Relaxed surfaces of BaCu2S2 (P21/c)

Miller indices refer to the conventional cell with roughly a = 7.3 Å, b = 8.2 Å, c = 7.2 Å, beta = 92.7°. A slab's termination, or an adsorbate's site, needn't be the most stable one. Unless it was free, the lattice is the bulk crystal's, which may come from another functional.

A (100) slab (8 Ba, 16 Cu and 16 S atoms), relaxed in r2SCAN:
40
Lattice="7.1736 0 0 0 8.1164 0 0 0 28.562" pbc="T T F"
S 0.056 1.792 8
S 3.643 2.266 8
Ba 5.716 4.328 8.551
Ba 2.129 7.847 8.551
Cu 5.319 0.91 8.868
Cu 1.733 3.148 8.868
S 1.483 5.108 9.922
S 5.07 7.067 9.922
Cu 0.043 1.848 10.326
Cu 3.63 2.21 10.326
Cu 3.358 5.909 10.932
Cu 6.945 6.265 10.932
S 1.914 1.014 11.351
S 5.501 3.044 11.351
Cu 5.242 5.016 12.341
Cu 1.656 7.159 12.341
Ba 4.895 0.442 12.886
Ba 1.308 3.616 12.886
S 3.344 5.895 13.325
S 6.931 6.28 13.325
S 6.701 1.837 15.237
S 3.114 2.222 15.237
Ba 5.15 4.501 15.676
Ba 1.564 7.674 15.676
Cu 4.803 0.958 16.221
Cu 1.216 3.1 16.221
S 0.958 5.073 17.211
S 4.544 7.102 17.211
Cu 6.687 1.851 17.63
Cu 3.1 2.207 17.63
Cu 2.828 5.907 18.236
Cu 6.415 6.268 18.236
S 1.388 1.05 18.64
S 4.975 3.009 18.64
Cu 4.726 4.969 19.694
Cu 1.139 7.206 19.694
Ba 4.329 0.27 20.011
Ba 0.742 3.788 20.011
S 2.815 5.85 20.562
S 6.402 6.325 20.562

A (110) slab (8 Ba, 16 Cu and 16 S atoms), relaxed in r2SCAN:
40
Lattice="7.1736 0 0 -0.3577 10.9254 0 0 0 26.2823" pbc="T T F"
S 5.016 1.427 7.879
Ba 5.15 9.302 8.619
Cu 3.155 0.854 8.812
Ba 4.933 4.331 9.1
Cu 6.817 1.308 9.2
S 0.97 10.699 9.221
S 3.174 7.161 9.634
Cu 1.306 8.503 9.68
S 6.717 6.963 9.83
Cu 1.643 2.399 10.032
Cu 4.911 1.277 10.826
S 6.844 2.91 10.943
Cu 4.86 6.917 11.243
S 3.36 2.872 11.276
Cu 3.125 8.74 11.461
Cu 6.725 8.573 11.579
S 4.966 10.108 11.584
Ba 1.529 5.526 11.738
Ba 1.285 0.566 12.506
S 1.382 8.485 12.935
S 4.719 6.202 13.347
Ba 5.173 3.195 13.776
Ba 4.572 9.161 14.544
S 1.135 4.579 14.698
Cu 6.549 6.114 14.703
Cu 2.975 5.947 14.821
S 3.098 0.89 15.006
Cu 1.24 7.77 15.039
S 6.788 0.852 15.339
Cu 1.547 2.484 15.457
Cu 4.815 1.363 16.25
S 6.558 7.724 16.453
Cu 4.794 6.185 16.602
S 2.926 7.526 16.648
Cu 6.815 2.454 17.082
S 5.131 3.988 17.061
Ba 1.167 10.356 17.182
Cu 3.303 2.908 17.471
Ba 0.95 5.386 17.663
S 1.442 2.335 18.404

A (210) slab (16 Ba, 32 Cu and 32 S atoms), relaxed in r2SCAN:
80
Lattice="7.1736 0 0 -0.3577 17.8043 0 0 0 30.3106" pbc="T T F"
Ba 5.304 15.354 8.112
S 5.102 0.693 8.21
S 3.27 13.172 8.521
S 6.861 12.82 8.664
Cu 2.908 17.671 8.943
Cu 1.406 14.405 8.979
S 1.03 16.616 9.148
Cu 6.767 0.202 9.578
Cu 4.972 12.257 9.824
Ba 1.704 11.054 9.939
Ba 4.907 2.887 10.404
Cu 1.713 0.678 10.673
Cu 3.268 14.008 10.674
Cu 6.85 13.737 10.772
S 5.12 15.184 11.297
Cu 4.687 17.364 11.324
Ba 5.167 7.659 11.452
S 4.704 10.755 11.49
S 3.185 5.368 11.747
S 6.889 1.051 11.759
S 6.738 5.117 11.876
S 3.369 0.843 12.113
S 1.531 13.264 12.064
Cu 1.314 6.641 12.153
S 1.115 8.882 12.226
Ba 0.917 16.192 12.628
Cu 6.583 10.352 12.735
Cu 2.95 10.096 12.854
Cu 4.884 4.639 13.212
Ba 1.543 3.179 13.258
Cu 1.258 11.795 13.703
Ba 4.546 13.284 13.659
Cu 6.759 6.089 14.029
Cu 3.146 6.299 13.95
S 5.012 7.548 14.479
Cu 4.844 9.769 14.484
Ba 5.13 0.326 14.694
S 6.554 11.3 14.938
S 4.689 3.372 15.023
S 2.962 10.998 15.07
S 2.781 15.819 15.24
S 1.412 5.641 15.288
S 6.363 15.517 15.373
Ba 0.971 8.686 15.617
S 1.089 1.464 15.832
Cu 0.899 17.047 15.827
Cu 6.515 2.923 16.281
Cu 2.955 2.714 16.36
Cu 4.485 15.022 16.608
Ba 1.197 13.533 16.652
Cu 1.217 4.374 17.099
Ba 4.558 5.834 17.052
Cu 2.793 16.721 17.457
Cu 6.333 16.465 17.575
Ba 4.826 10.625 17.683
S 4.985 0.13 18.085
Cu 4.786 2.371 18.157
S 2.731 8.17 18.197
S 4.212 13.553 18.247
S 6.536 3.895 18.435
S 2.915 3.644 18.564
S 6.385 7.961 18.552
S 1.039 16.061 18.82
Ba 0.933 1.354 18.859
Cu 1.055 9.453 18.986
S 0.623 11.633 19.014
Cu 6.067 13.079 19.539
Cu 4.387 8.334 19.638
Cu 2.475 12.809 19.637
Ba 1.193 6.125 19.906
Ba 4.039 15.763 20.372
Cu 0.771 14.56 20.487
Cu 6.507 8.811 20.733
S 4.713 10.201 21.163
Cu 4.337 12.412 21.332
Cu 2.834 9.146 21.368
S 6.056 13.997 21.647
S 2.473 13.645 21.79
S 0.999 8.319 22.101
Ba 0.439 11.463 22.199
